Relaxed point defects in Sc4MgN4 (I4/m)

Each is one defect in a periodic cell, named by the atoms that it adds and removes. Nearby atoms may have rearranged, and its site needn't be the most stable one. Unless it was free, the lattice is the bulk crystal's, which may come from another functional.

O in place of one N atom (Mg8N31OSc32), relaxed in r2SCAN:
72
Lattice="-7.1487 7.1487 0 7.1487 0 8.9346 14.2974 14.2974 17.8693" pbc="T T T"
N -1.369 4.333 2.219
Sc -4.907 7.943 2.24
Sc 1.337 2.768 4.473
N 0.754 4.963 4.453
N -2.186 6.395 4.469
Mg -0.001 7.151 4.474
Sc -2.775 8.486 4.469
N 4.326 1.389 6.704
Mg 3.571 3.573 6.698
Sc 0.8 4.912 6.701
N 2.823 5.761 6.702
Sc 2.242 7.943 6.695
Sc -0.801 9.386 6.7
N -1.369 11.482 6.715
N 6.398 2.202 8.935
Sc 5.784 4.364 8.935
Sc 2.775 5.81 8.935
N 4.986 6.392 8.935
N 2.186 7.905 8.935
Sc 4.372 8.49 8.935
Sc 1.345 9.881 8.935
O 0.76 12.091 8.935
N 8.537 2.829 11.157
Sc 7.952 4.904 11.208
Sc 4.917 6.352 11.167
N 4.327 8.537 11.167
Sc 6.346 9.393 11.171
Mg 3.574 10.721 11.169
N 5.76 11.478 11.17
N 2.811 12.903 11.156
Sc 2.234 15.095 11.166
Sc 9.93 5.812 13.407
N 9.332 7.9 13.402
N 6.397 9.334 13.402
Sc 8.485 9.916 13.396
Sc 5.809 11.522 13.399
N 7.903 12.112 13.416
N 4.963 13.544 13.4
Sc 4.374 15.634 13.4
Sc 12.066 6.352 15.637
N 11.475 8.537 15.637
N 8.537 9.978 15.647
Mg 10.723 10.721 15.635
Sc 7.952 12.053 15.596
N 9.96 12.903 15.648
Sc 9.382 15.095 15.638
Sc 6.346 16.541 15.632
N 5.76 18.627 15.633
Mg 14.275 7.217 17.869
N 13.544 9.34 17.869
Sc 12.961 11.523 17.869
Sc 9.953 12.969 17.869
N 12.092 13.541 17.869
Mg 14.295 14.288 17.869
N 9.318 15.032 17.869
Sc 11.522 15.639 17.869
Sc 8.485 17.08 17.869
N 7.903 19.262 17.869
N 15.685 9.972 20.103
Sc 15.098 12.06 20.103
Sc 12.059 13.5 20.107
N 11.474 15.686 20.1
Sc 13.497 16.535 20.104
Mg 10.719 17.87 20.106
N 9.972 20.058 20.102
Sc 17.078 12.961 22.332
Mg 14.296 14.3 22.33
N 16.481 15.049 22.336
N 13.545 16.483 22.336
Sc 12.957 18.671 22.34
Sc 19.208 13.5 24.567
N 15.685 17.12 24.57
